Relaxed structures: amorphous SiO2/HfO2 with an oxide layer of 50% In and 50% W

Each slab has the added oxide between SiO2 below and HfO2 above. Learned potentials melted, quenched and relaxed it. DFT then relaxed only its middle, for up to 12 steps.

A slab (Hf24In4O114Si24W4), relaxed in r2SCAN:
170
Lattice="10.5 0 0 0 10.5 0 0 0 30" pbc="T T F"
O 2.867 2.865 5.419
O 5.545 3.432 5.385
O 0.218 3.483 5.381
O 0.972 0.906 5.517
O 7.656 1.917 5.454
O 0.403 8.743 5.574
O 8.999 10.304 5.574
O 10.279 6.094 5.691
O 8.203 4.44 5.79
Si 1.363 2.436 5.908
Si 7.058 3.302 6.002
Si 9.795 4.607 6.141
O 2.228 7.192 6.104
Si 0.024 10.211 6.095
Si 7.805 0.562 6.319
Si 4.264 2.882 6.265
Si 0.621 7.326 6.314
O 6.435 10.212 6.315
O 4.045 9.175 6.564
O 4.459 1.349 6.794
Si 3.308 7.849 7.112
Si 5.028 10.358 7.097
O 4.31 6.599 7.402
O 1.403 2.57 7.529
O 4.238 3.925 7.522
O 6.815 3.069 7.573
O 0.079 10.281 7.733
O 10.083 4.404 7.753
O 8.265 0.832 7.864
O 2.075 5.135 7.934
O 0.199 7.421 7.899
Si 3.682 5.298 8.156
Si 1.043 3.939 8.329
O 2.537 8.238 8.501
O 5.268 10.115 8.676
Si 9.358 0.05 8.785
O 5.996 5.126 8.832
Si 6.471 3.549 9.039
O 8.735 9.123 9.124
Si 1.157 7.678 9.202
O 5.57 2.425 9.769
O 3.694 5.598 9.781
O 0.791 3.863 9.924
O 7.863 6.832 9.887
O 9.865 0.962 10.015
Si 6.901 5.587 10.131
O 4.632 8.05 10.141
O 7.595 4.079 10.153
Si 5.314 9.493 10.157
O 0.968 6.413 10.259
O 0.853 8.888 10.253
Si 8.097 8.356 10.373
O 6.794 9.22 10.774
Si 4.377 6.612 10.872
O 4.673 0.193 11.046
Si 4.975 1.783 11.139
Si 0.701 5.031 11.089
O 5.845 5.969 11.292
O 3.578 2.537 11.411
Si 10.197 1.222 11.585
O 9.147 8.338 11.575
Si 0.192 8.825 11.73
O 0.971 2.143 11.951
O 1.909 4.546 12.109
O 9.869 5.06 12.052
O 3.525 6.913 12.146
O 8.815 1.792 12.2
O 6.096 1.936 12.316
Si 2.31 2.979 12.296
O 0.065 10.335 12.294
Si 7.516 2.382 12.911
O 7.58 3.98 12.901
O 0.871 7.996 12.918
W 8.811 5.17 13.729
O 8.638 6.965 13.685
O 2.842 2.701 13.824
In 2.712 7.192 13.906
O 8.27 9.593 14.426
O 7.628 1.878 14.498
O 3.537 5.275 14.593
O 10.189 4.713 14.733
In 10.005 8.227 14.654
O 7.715 5.016 15.304
O 1.141 7.008 15.327
W 3.099 3.757 15.364
O 3.542 8.392 15.41
W 7.637 0.313 15.475
O 0.373 9.815 15.582
O 5.947 10.394 15.799
O 1.414 3.587 15.913
O 6.631 7.615 16.272
O 4.336 3.07 16.423
Hf 0.683 5.446 16.489
O 9.397 6.844 16.746
Hf 5.048 8.736 16.707
In 1.8 9.018 16.69
O 8.556 0.256 16.969
Hf 7.462 6.057 16.993
O 2.678 5.169 17.082
O 3.447 9.875 17.616
O 4.526 6.986 17.75
O 1.377 7.039 17.919
O 6.26 4.868 18.263
O 10.345 5.012 18.274
In 4.686 3.51 18.523
W 3.09 6.381 18.558
O 0.501 9.252 18.609
O 5.75 9.334 18.606
O 5.792 1.731 18.726
O 0.408 1.786 18.799
O 8.438 2.034 18.815
Hf 9.871 7.299 18.798
Hf 9.445 0.218 19.001
O 8.159 6.239 19.074
O 8.516 8.792 19.07
Hf 4.356 0.345 19.151
O 3.245 2.151 19.173
Hf 9.777 3.472 19.329
O 3.525 5.005 19.567
O 2.989 7.687 19.84
Hf 7.025 2.003 20.316
Hf 6.791 5.33 20.287
Hf 6.853 9.024 20.263
O 2.838 0.004 20.446
Hf 1.685 1.775 20.351
Hf 1.523 8.954 20.407
O 8.09 0.235 20.506
O 8.199 3.824 20.538
O 5.643 3.64 20.716
O 6.036 7.185 20.732
O 0.186 7.379 20.65
O 0.289 0.166 20.788
O 5.593 0.155 20.818
O 0.549 3.459 20.804
O 1.577 1.914 22.457
O 6.827 1.913 22.455
O 1.579 5.415 22.458
O 6.829 5.415 22.458
O 1.578 8.913 22.457
O 6.829 8.913 22.458
O 4.3 1.912 22.652
O 9.55 1.911 22.651
O 4.299 5.41 22.652
O 9.551 5.41 22.653
O 4.301 8.909 22.653
O 9.55 8.911 22.653
Hf 0.164 0.161 22.94
Hf 5.413 0.161 22.94
Hf 0.165 3.66 22.941
Hf 5.414 3.66 22.941
Hf 0.164 7.162 22.941
Hf 5.415 7.16 22.942
Hf 2.828 1.909 24.041
Hf 8.077 1.909 24.041
Hf 2.828 5.409 24.043
Hf 8.079 5.409 24.042
Hf 2.829 8.908 24.042
Hf 8.078 8.909 24.041
O 1.532 0.163 24.414
O 6.782 0.164 24.414
O 1.532 3.663 24.415
O 6.783 3.663 24.413
O 1.532 7.165 24.417
O 6.781 7.163 24.416
O 3.974 0.159 24.463
O 9.224 0.159 24.463
O 3.974 3.659 24.466
O 9.224 3.659 24.465
O 3.973 7.157 24.465
O 9.223 7.158 24.465

A slab (Hf24In4O114Si24W4), relaxed in r2SCAN:
170
Lattice="10.5 0 0 0 10.5 0 0 0 30" pbc="T T F"
O 1.528 5.65 5.323
O 10.086 7.745 5.422
O 2.357 2.89 5.524
O 7.409 8.107 5.511
O 4.692 8.739 5.464
O 2.846 0.21 5.572
O 0.362 1.265 5.598
O 3.949 4.829 5.948
O 2.122 8.178 5.943
Si 0.961 7.053 6.004
O 8.904 10.155 5.992
Si 1.901 1.433 6.086
Si 2.369 4.428 6.078
Si 8.849 8.543 6.143
O 8.444 2.309 6.223
O 6.804 4.389 6.236
Si 3.306 9.261 6.17
Si 5.981 8.136 6.274
Si 9.491 1.085 6.444
Si 5.364 5.053 6.718
O 5.612 6.641 6.757
Si 8.04 3.655 7.047
O 9.398 4.539 7.299
O 1.598 4.3 7.533
O 0.579 6.617 7.521
O 6.166 9.104 7.582
O 1.927 1.31 7.719
O 8.875 8.168 7.717
O 3.611 9.394 7.77
O 9.86 1.13 8.031
Si 0.256 5.11 8.037
O 5.057 4.369 8.148
O 7.438 3.297 8.524
Si 4.966 9.235 8.661
Si 0.757 1.27 8.835
Si 6.091 3.796 9.213
Si 8.847 8.201 9.325
O 5.067 0.072 9.594
O 0.502 5.086 9.641
O 0.587 2.6 9.728
O 7.889 6.969 9.684
O 4.703 8.015 9.757
O 0.925 0.115 9.947
O 5.233 2.74 10.046
O 10.29 7.966 10.006
O 8.112 9.512 9.963
O 6.466 4.954 10.202
Si 1.12 3.862 10.566
O 2.745 3.682 10.688
Si 7.529 5.938 10.844
O 2.289 7.811 10.924
Si 5.022 0.296 11.208
Si 4.184 3.169 11.206
Si 3.877 8.013 11.198
O 8.819 5.158 11.35
Si 0.722 7.908 11.341
Si 8.043 10.259 11.399
Si 0.418 0.309 11.514
O 9.319 0.736 11.508
O 6.588 0.441 11.652
O 4.124 1.602 11.822
O 4.242 9.501 11.836
O 0.55 4.146 12.053
O 6.688 6.529 12.065
O 0.528 9.308 12.139
O 4.802 4.284 12.179
O 1.294 1.381 12.273
O 0.209 6.735 12.344
O 4.238 6.849 12.274
Si 9.956 5.277 12.502
O 8.213 9.14 12.613
Si 5.38 5.752 12.713
In 2.706 1.438 13.694
O 9.247 5.071 13.931
O 5.912 5.422 14.174
O 4.66 0.932 14.403
W 8.436 9.112 14.448
O 9.617 0.174 14.489
O 1.852 10.287 14.739
O 2.393 3.144 14.778
O 7.944 7.432 14.771
O 7.083 10.018 15.06
Hf 7.654 5.371 15.246
O 10.055 8.617 15.565
W 0.459 0.09 15.826
W 4.971 0.099 15.943
O 4.897 8.8 15.853
O 1.594 5.487 15.972
O 0.771 1.829 16.107
O 7.132 3.634 16.343
W 1.717 3.717 16.418
In 0.15 6.878 16.526
O 6.316 6.105 16.675
O 3.483 0.417 16.824
O 9.059 5.603 16.805
O 9.355 0.372 17.128
O 6.168 0.821 17.116
In 8.01 1.905 17.123
O 3.11 3.556 17.408
O 1.028 9.697 17.398
Hf 5.161 7.595 17.51
O 0.359 3.809 17.738
Hf 6.432 4.687 18.121
O 6.638 8.375 18.444
O 3.675 8.6 18.424
O 4.669 5.921 18.56
O 0.478 6.548 18.613
O 7.983 3.36 18.747
Hf 2.67 10.239 18.772
Hf 9.586 5.025 18.891
O 1.086 1.291 18.963
O 7.723 5.868 19.081
Hf 10.023 10.356 19.085
O 4.419 0.712 19.216
O 8.087 0.784 19.163
In 6.249 10.241 19.388
O 5.392 3.759 19.709
O 9.32 8.63 19.814
O 1.291 9.308 19.948
O 9.91 3.603 20.389
Hf 4.244 5.423 20.399
Hf 0.786 7.445 20.425
Hf 7.631 7.546 20.446
Hf 4.391 2.192 20.543
Hf 8.214 2.283 20.521
Hf 1.161 2.518 20.528
O 2.876 3.674 20.485
O 9.819 1.063 20.93
O 9.652 6.285 20.91
O 2.533 6.397 20.888
O 2.651 1.103 21.007
O 6.29 1.453 20.971
O 6.022 6.184 21.025
O 6.53 9.034 20.958
O 0.924 2.298 22.624
O 4.425 2.297 22.626
O 7.927 2.3 22.625
O 0.927 7.546 22.623
O 4.426 7.547 22.621
O 7.926 7.549 22.623
O 0.93 5.021 22.82
O 4.428 5.02 22.82
O 7.928 5.022 22.819
O 0.932 10.272 22.821
O 4.428 10.27 22.821
O 7.928 10.272 22.82
Hf 2.681 0.886 23.111
Hf 6.178 0.886 23.11
Hf 9.68 0.885 23.108
Hf 2.679 6.135 23.107
Hf 6.178 6.136 23.107
Hf 9.679 6.136 23.106
Hf 0.928 3.549 24.208
Hf 4.428 3.55 24.21
Hf 7.929 3.55 24.208
Hf 0.929 8.799 24.207
Hf 4.428 8.798 24.208
Hf 7.927 8.8 24.207
O 2.676 2.257 24.58
O 6.178 2.257 24.58
O 9.679 2.253 24.58
O 2.679 4.698 24.637
O 6.179 4.698 24.634
O 9.678 4.695 24.631
O 2.68 7.507 24.577
O 6.176 7.506 24.578
O 9.677 7.504 24.578
O 2.679 9.947 24.639
O 6.178 9.947 24.636
O 9.679 9.944 24.631

A slab (Hf24In4O114Si24W4), relaxed in r2SCAN:
170
Lattice="10.5 0 0 0 10.5 0 0 0 30" pbc="T T F"
O 2.196 9.582 5.261
O 3.457 1.497 5.4
O 4.907 9.695 5.419
O 2.229 6.995 5.546
O 3.56 4.339 5.643
O 10.252 8.343 5.776
Si 3.481 10.419 5.831
Si 1.383 8.343 5.979
O 7.583 8.795 6.031
Si 3.714 2.834 6.33
Si 2.72 5.62 6.309
O 10.402 2.577 6.54
Si 6.082 9.27 6.496
O 9.355 0.16 6.616
O 1.267 4.969 6.63
Si 9.071 9.065 6.687
O 5.261 2.635 6.85
O 6.335 0.138 7.311
Si 0.986 3.529 7.304
Si 9.438 1.567 7.396
O 2.467 2.821 7.427
O 5.471 8.047 7.359
O 7.912 2.169 7.549
O 3.37 10.364 7.471
O 3.667 6.087 7.556
O 1.453 8.596 7.585
Si 6.341 1.71 7.666
O 9.073 8.654 8.275
Si 4.519 7.212 8.368
Si 2.511 9.425 8.489
O 0.241 3.894 8.678
O 10.253 1.353 8.79
O 9.43 6.233 9.016
O 3.45 8.221 9.079
O 5.999 1.867 9.241
Si 8.771 7.594 9.45
Si 0.156 5.265 9.632
O 4.993 6.365 9.645
O 1.828 10.346 9.584
Si 0.922 1.146 9.886
O 7.308 7.057 9.933
O 1.472 6.003 9.967
O 1.96 2.392 10.164
O 6.47 4.341 10.176
Si 6.286 5.934 10.447
Si 5.972 2.829 10.509
O 9.192 8.467 10.754
O 9.887 4.705 11.044
O 4.478 2.683 11.125
O 0.339 0.774 11.368
Si 2.894 2.857 11.401
O 7.051 2.305 11.633
O 2.777 4.363 11.984
O 6.152 6.036 12.091
Si 9.435 8.153 12.289
O 0.541 8.029 12.437
Si 9.657 5.153 12.55
Si 1.212 0.8 12.734
O 2.333 1.954 12.667
O 8.942 6.65 12.727
Si 7.471 2.919 13.052
O 2.088 9.967 13.137
O 8.647 4.015 13.185
O 8.865 9.446 13.168
O 0.463 5.116 13.525
Si 5.858 5.392 13.522
O 6.168 3.783 13.602
Si 1.52 8.531 13.566
Hf 2.414 5.142 13.673
O 0.027 0.976 13.844
O 7.927 1.593 13.974
O 2.511 7.344 14.035
Si 9.061 0.302 14.062
O 4.408 5.814 14.061
O 6.871 6.067 14.726
O 3.368 3.479 14.781
O 0.579 8.771 14.905
O 8.884 10.454 15.632
In 3.513 6.953 15.901
O 2.011 5.282 16.039
O 3.372 10.441 15.986
O 9.355 5.453 16.202
O 7.213 3.689 16.255
W 7.574 5.387 16.259
In 7.914 1.54 16.479
W 3.693 3.717 16.494
O 6.067 0.268 16.55
O 4.621 5.265 16.654
W 0.435 9.051 16.686
O 4.961 8.236 16.782
O 0.725 0.204 16.944
O 5.003 2.627 16.975
O 1.982 8.051 17.099
O 9.362 8.227 17.137
W 4.56 10.081 17.143
O 9.526 2.853 17.224
Hf 0.426 4.47 17.156
O 2.07 3.097 17.281
O 7.189 6.245 17.807
O 4.225 0.855 18.608
O 7.505 1.203 18.643
O 0.474 6.293 18.673
In 5.587 7.501 18.838
O 3.728 6.398 18.907
O 3.86 8.994 18.872
O 7.363 8.706 19.047
O 0.421 8.951 18.98
O 3.961 3.616 19.065
O 7.354 3.667 19.056
O 0.334 3.831 19.067
Hf 9.178 7.763 19.112
O 0.388 1.297 19.195
Hf 5.699 2.426 19.174
Hf 2.147 7.609 19.244
In 2.178 2.373 19.297
Hf 9.188 2.389 19.291
O 8.972 6.139 20.318
O 5.762 6.107 20.411
Hf 3.868 5.053 20.496
Hf 4 10.226 20.519
Hf 7.366 10.192 20.473
Hf 0.432 10.332 20.539
O 5.731 0.964 20.598
Hf 7.345 4.922 20.587
Hf 0.376 5.112 20.563
O 2.328 0.843 20.706
O 9.037 0.852 20.718
O 2.07 6.216 20.759
O 9.211 8.847 20.898
O 2.184 8.856 20.919
O 5.631 3.614 20.983
O 9.173 3.645 20.999
O 2.118 3.727 20.985
O 5.624 8.931 20.99
O 0.402 4.788 22.639
O 3.901 4.787 22.64
O 7.404 4.789 22.64
O 0.402 10.037 22.621
O 3.898 10.036 22.621
O 7.401 10.036 22.623
O 0.404 2.265 22.83
O 3.906 2.263 22.829
O 7.405 2.265 22.831
O 0.402 7.51 22.822
O 3.903 7.511 22.824
O 7.403 7.51 22.823
Hf 2.155 3.379 23.126
Hf 5.654 3.379 23.126
Hf 9.154 3.381 23.125
Hf 2.153 8.628 23.106
Hf 5.653 8.627 23.105
Hf 9.153 8.626 23.106
Hf 0.404 0.79 24.209
Hf 3.904 0.789 24.209
Hf 7.405 0.79 24.21
Hf 0.403 6.046 24.219
Hf 3.903 6.048 24.22
Hf 7.402 6.047 24.22
O 2.154 1.94 24.645
O 5.656 1.94 24.648
O 9.154 1.939 24.648
O 2.151 4.755 24.594
O 5.653 4.755 24.594
O 9.152 4.755 24.595
O 2.152 7.197 24.639
O 5.653 7.197 24.641
O 9.152 7.196 24.641
O 2.154 10.002 24.574
O 5.652 10.002 24.573
O 9.156 10 24.574

A slab (Hf24In4O114Si24W4), relaxed in r2SCAN:
170
Lattice="10.5 0 0 0 10.5 0 0 0 30" pbc="T T F"
O 2.8 1.732 5.268
O 3.78 4.45 5.361
O 2.109 9.531 5.5
O 5.702 6.305 5.616
O 2.849 6.98 5.693
Si 4.111 5.93 6.012
Si 3.501 2.99 6.05
O 8.087 7.658 6.086
Si 2.239 0.499 6.198
Si 1.842 8.138 6.342
O 0.204 7.961 6.398
O 4.866 2.257 6.54
O 8.111 5.045 6.489
Si 7.133 6.383 6.488
O 0.777 1.049 6.625
O 9.102 10.183 6.604
O 8.94 2.442 6.913
Si 9.228 8.556 6.856
Si 9.775 1.052 7.213
O 2.535 3.349 7.315
O 3.264 0.193 7.48
Si 8.142 3.76 7.514
O 4.159 5.885 7.636
O 6.579 3.515 7.792
O 2.259 8.384 7.911
Si 5.511 2.351 8.014
O 6.653 6.576 8.03
O 4.837 8.443 8.044
O 8.918 8.432 8.446
Si 3.508 9.333 8.374
Si 5.133 6.892 8.479
O 6.283 1.079 8.66
O 9.939 0.973 8.832
Si 2.794 3.078 8.884
O 8.663 4.085 9.025
O 4.367 2.756 9.083
O 1.966 1.746 9.379
O 0.875 9.71 9.565
O 2.235 4.326 9.717
Si 10.085 8.657 9.677
Si 0.703 0.828 9.807
O 4.775 6.628 10.028
O 3.628 9.644 9.95
O 0.18 7.215 10.175
Si 6.53 1.053 10.289
Si 7.791 3.914 10.4
O 6.384 4.694 10.376
O 7.299 10.204 10.59
O 7.397 2.36 10.68
O 9.517 9.25 11.05
Si 5.204 5.481 11.105
O 5.146 0.897 11.154
O 0.256 1.355 11.271
Si 2.455 4.564 11.299
Si 4.301 10.026 11.376
O 4.037 4.453 11.552
O 8.605 4.583 11.608
O 1.977 6.037 11.691
Si 0.725 7.038 11.698
Si 8.102 9.416 11.746
O 7.529 7.895 11.851
O 5.185 8.855 12.05
O 1.601 3.497 12.141
O 1.224 8.414 12.348
Si 0.558 2.322 12.524
O 5.602 6.231 12.469
O 3.108 10.227 12.458
O 10.114 6.374 12.722
Si 6.157 7.72 12.687
O 9.722 3.02 13.142
O 8.158 10.147 13.161
Si 2.306 9.111 13.31
W 9.284 4.861 13.383
O 1.205 1.431 13.684
O 3.278 7.916 13.916
O 7.758 5.266 14.185
O 6.503 7.923 14.257
O 1.634 9.729 14.632
O 10.207 4.801 14.948
In 7.741 9.776 15.096
O 3.529 5.392 15.171
O 0.993 7.109 15.194
W 0.771 0.769 15.404
O 7.27 1.284 15.506
W 2.674 7.013 15.463
O 0.291 2.481 15.807
In 7.072 6.601 15.845
O 9.748 10.427 15.814
O 5.608 3.494 16.417
O 6.845 8.645 16.639
O 3.32 8.218 16.68
O 1.951 0.791 16.753
Hf 10.013 4.028 16.848
W 6.534 2.067 16.943
O 5.261 0.833 17.043
O 8.706 5.82 17.018
Hf 3.942 4.662 17.06
O 2.199 5.814 17.146
O 8.543 2.738 17.181
O 5.49 6.086 17.162
In 4.941 9.318 17.325
O 3.275 3.081 18.245
O 0.293 2.642 18.465
O 7.769 10.331 18.577
Hf 2.063 1.388 18.741
O 0.085 5.031 18.665
O 3.52 10.489 18.717
Hf 9.062 1.377 18.778
O 6.915 2.187 18.784
O 0.282 0.169 18.896
O 7.202 4.947 19
O 3.896 5.443 19.011
Hf 8.916 6.23 19.05
In 1.759 6.469 19.049
Hf 5.737 6.366 19.197
O 5.106 8.324 19.247
O 10.31 7.672 19.332
O 7.47 7.496 19.731
O 2.229 8.124 20.125
Hf 7.224 9.435 20.22
Hf 3.636 3.834 20.338
Hf 0.398 9.303 20.345
O 8.954 2.589 20.389
Hf 7.011 3.554 20.423
Hf 0.235 3.773 20.351
Hf 3.738 9.452 20.369
O 1.977 2.626 20.457
O 5.233 2.752 20.579
O 1.867 5.174 20.781
O 9.142 5.203 20.821
O 9.027 10.214 20.841
O 2.015 0.037 20.853
O 5.525 5.285 20.901
O 5.554 10.342 20.879
O 0.248 4.008 22.494
O 3.749 4.007 22.491
O 7.248 4.006 22.493
O 0.247 9.257 22.491
O 3.749 9.255 22.492
O 7.248 9.256 22.492
O 0.248 1.284 22.688
O 3.749 1.283 22.687
O 7.249 1.284 22.689
O 0.25 6.535 22.685
O 3.749 6.534 22.689
O 7.25 6.533 22.689
Hf 1.998 0.171 22.974
Hf 5.499 0.17 22.976
Hf 8.997 0.172 22.976
Hf 1.998 5.421 22.977
Hf 5.499 5.421 22.977
Hf 8.999 5.42 22.976
Hf 0.249 2.757 24.077
Hf 3.749 2.756 24.075
Hf 7.249 2.758 24.077
Hf 0.249 8.006 24.075
Hf 3.749 8.007 24.076
Hf 7.25 8.005 24.076
O 2.002 4.051 24.449
O 5.495 4.051 24.449
O 1.997 9.301 24.447
O 5.498 9.301 24.449
O 8.997 9.301 24.449
O 1.998 1.61 24.499
O 5.498 1.61 24.5
O 8.999 1.612 24.501
O 8.995 4.053 24.451
O 1.998 6.86 24.501
O 5.5 6.861 24.501
O 9.001 6.86 24.501

A slab (Hf24In4O114Si24W4), relaxed in r2SCAN:
170
Lattice="10.5 0 0 0 10.5 0 0 0 30" pbc="T T F"
O 2.996 5.014 5.081
O 5.246 6.572 5.422
O 5.366 3.873 5.482
Si 4.455 5.193 5.784
O 0.257 4.085 6.045
O 7.318 8.254 6.016
Si 1.819 4.564 6.149
O 7.016 1.911 6.221
O 10.146 8.079 6.37
Si 5.887 7.631 6.507
O 3.101 0.407 6.602
Si 5.922 2.995 6.742
O 2.465 3.141 6.67
O 1.563 6.036 6.812
O 4.772 8.794 6.759
Si 8.675 8.676 6.854
O 8.685 10.321 6.903
O 2.119 8.527 7.188
Si 8.118 1.306 7.255
Si 0.922 7.451 7.251
Si 3.418 9.474 7.335
Si 3.167 1.871 7.35
O 9.255 2.443 7.366
O 4.248 5.209 7.442
O 4.739 2.2 7.498
Si 10.026 3.853 7.499
O 6.521 4.073 7.833
O 9.201 5.213 7.899
O 6.17 6.789 7.88
O 8.483 7.932 8.28
Si 5.619 5.339 8.352
O 7.323 1.287 8.669
O 0.644 3.569 8.653
O 0.328 7.123 8.745
O 2.486 1.594 8.806
Si 9.276 6.598 8.798
O 3.622 9.763 8.938
Si 1.479 2.583 9.649
O 6.012 9.754 9.787
Si 7.238 0.283 9.933
O 5.277 5.598 9.881
O 8.723 6.051 10.202
O 8.506 9.834 10.246
Si 4.497 10.13 10.242
O 0.458 1.605 10.466
O 4.565 1.226 10.665
O 2.313 3.541 10.681
O 5.974 3.472 10.989
O 7.088 1.216 11.245
Si 5.547 4.976 11.335
Si 5.713 1.997 11.533
O 4.174 9.354 11.637
Si 8.878 9.277 11.708
Si 0.617 0.716 11.822
Si 8.359 6.18 11.766
O 2.136 0.253 11.895
O 10.37 9.768 11.923
O 6.813 5.735 12.032
Si 2.708 4.143 12.14
O 4.13 4.966 12.13
O 8.598 7.751 12.054
O 1.546 5.143 12.664
O 9.391 5.345 12.693
Si 3.109 9.816 12.809
O 7.933 9.986 12.877
O 0.056 1.59 13.05
O 5.368 2.109 13.105
O 2.861 2.907 13.178
Si 0.25 5.444 13.596
O 2.543 8.552 13.569
O 3.596 0.413 13.921
Si 3.971 1.974 13.932
O 8.13 3.114 14.295
O 0.278 6.847 14.363
O 5.766 7.111 14.535
Hf 9.854 2.374 14.683
W 7.66 9.897 14.66
O 0.258 4.242 14.758
O 6.037 10.289 14.93
O 8.094 8.256 15.225
In 1.847 7.763 15.298
O 8.739 0.663 15.404
O 4.114 2.551 15.43
In 7.413 4.028 15.949
O 0.886 1.218 16.145
O 3.466 6.606 16.056
W 5.232 6.882 16.125
O 5.529 4.97 16.341
O 8.77 5.549 16.406
O 2.277 9.346 16.611
O 9.432 2.955 16.743
O 5.071 8.693 16.72
Hf 0.149 4.587 16.947
Hf 9.085 7.477 16.855
O 10.212 9.258 16.893
Hf 3.939 3.633 17.035
O 0.554 6.665 17.017
O 2.091 4.138 17.167
O 6.663 2.535 17.268
W 1.064 10.437 17.347
O 7.441 9.785 17.403
In 8.357 1.246 17.471
O 6.713 7.017 17.608
W 5.965 9.184 18.3
O 4.104 2.289 18.496
O 10.025 0.732 18.622
O 2.095 0.486 18.797
O 9.275 7.586 18.829
O 5.239 0.174 18.863
O 4.742 4.615 18.939
O 10.181 4.801 18.914
O 4.731 7.749 19.042
Hf 6.057 2.656 19.218
In 0.764 6.734 19.194
O 7.262 4.257 19.453
Hf 6.052 6.118 19.472
O 7.58 1.404 19.697
O 1.775 8.445 19.668
O 6.941 8.728 19.846
Hf 3.412 1.117 20.166
O 2.347 5.924 20.25
Hf 9.325 1.037 20.472
Hf 8.961 4.668 20.512
O 2.314 2.713 20.626
Hf 3.399 4.333 20.61
Hf 3.389 7.932 20.568
Hf 8.624 7.997 20.643
O 7.536 6.27 20.786
O 4.933 2.658 20.969
O 9.821 2.864 21.042
O 4.08 9.793 21.004
O 4.76 6.176 21.082
O 10.029 6.364 21.073
O 9.754 9.684 21.072
O 3.483 1.008 22.712
O 8.734 1.008 22.701
O 3.484 4.487 22.71
O 8.735 4.486 22.703
O 3.497 7.997 22.707
O 8.748 7.997 22.698
O 0.764 0.999 22.908
O 6.012 0.998 22.907
O 0.765 4.492 22.908
O 6.013 4.492 22.907
O 0.775 7.995 22.898
O 6.023 7.996 22.895
Hf 4.896 2.746 23.198
Hf 10.148 2.744 23.191
Hf 4.908 6.245 23.189
Hf 10.161 6.243 23.184
Hf 4.908 9.746 23.191
Hf 10.161 9.745 23.183
Hf 2.238 0.996 24.299
Hf 7.491 0.997 24.29
Hf 2.24 4.492 24.298
Hf 7.491 4.492 24.291
Hf 2.246 7.994 24.291
Hf 7.498 7.995 24.283
O 1.09 2.744 24.721
O 3.534 2.747 24.68
O 6.343 2.746 24.72
O 8.785 2.746 24.67
O 1.101 6.248 24.715
O 3.542 6.244 24.662
O 6.353 6.25 24.711
O 8.793 6.244 24.653
O 1.1 9.742 24.714
O 3.542 9.748 24.663
O 6.354 9.743 24.713
O 8.793 9.748 24.652
